Crystal record: PdCuF4 (C2/m)

PdCuF4 was built from PdAgF4 (C2/m; itself a constructed crystal) by replacing Ag by Cu.

Structure relaxed by PBEsol in our DFT code. Also run on that structure: r2SCAN+SOC (VASP). Relaxed separately: r2SCAN (our DFT code).

Computing times, on virtual CPUs of a shared AMD EPYC server
Method | k-points | One run
PBEsol (our DFT code) | 7×7×10 | 72 s on 1 CPU
r2SCAN+SOC (VASP) | 7×7×10 | not given
r2SCAN (our DFT code) | 7×7×10 | 79 s on 1 CPU
HSE06 (our DFT code) | 6×6×8 | 1.7 min on 4 CPUs
PBEsol+DMFT (w2dynamics) | 12×8×8 | not given
One run is the wall time to compute the 6-atom cell from scratch, at fixed geometry with those k-points, plus any analysis of its bands, orbitals and charges, which differs between methods. DMFT's k-points and times are for primitive cells, which can have fewer atoms, and one run covers its bands and all the iterations of its loop.

A machine-learned potential finds that this structure, once disturbed, distorts and gains at least 15 meV per atom. PBEsol often misses the gap of magnetic compounds like this one. The density of states is a broadened average over interpolated bands, and can be 20% or more from the value at the Fermi level itself. Bulk PdCuF4 was computed with parallel spins. At its relaxed geometry under PBEsol, the lower of two antiparallel starts ends within 15 meV per magnetic atom, so the true order is left open. A review of the runs doubts the spin moment per atom, as a missing or small moment may come from starting with too little spin, or none.

{"space_group": "C2/m (No. 12)", "abc_angstrom": [7.326, 6.593, 3.237], "angles": [90, 101.28, 90], "sites": [["F", "4h", 0, 0.1991, 0.5], ["F", "4i", 0.2657, 0, 0.0787], ["Pd", "2d", 0, 0.5, 0.5], ["Cu", "2a", 0, 0, 0]]}

Property | Method and value
Formation energy (eV/atom) | PBEsol gives −1.268, r2SCAN gives −1.552
Spin moment per atom (μB) | PBEsol gives 0.13, r2SCAN+SOC gives 0.16, r2SCAN gives 0.17
Volume per atom (Å³) | PBEsol gives 12.78, r2SCAN gives 12.91
Density of states at E_F (states/eV per atom) | PBEsol gives 0.55, r2SCAN+SOC gives 0.28
Highest phonon at Γ (cm⁻¹) | PBEsol gives 555, r2SCAN gives 569

It has no band gap in PBEsol, and the states at the Fermi level are mainly Cu d and Pd d. The machine-learned potential SevenNet-0 has no result, as it relaxes the crystal to another structure. Dynamical mean-field theory (PBEsol+DMFT in w2dynamics; U = 9.4 eV and J = 0.98 eV on Cu d; U = 5.2 eV and J = 0.7 eV on Pd d; a static U of 12 eV on F p) describes the paramagnet at 600 K. Such results depend on U and J. The paramagnet is an insulator, but the Monte Carlo doesn't settle the size of its gap. It has unscreened d moments of up to 1.8 μB.

At 0 K, PBEsol finds it unstable, with imaginary vibration at the zone centre (down to 68i cm⁻¹).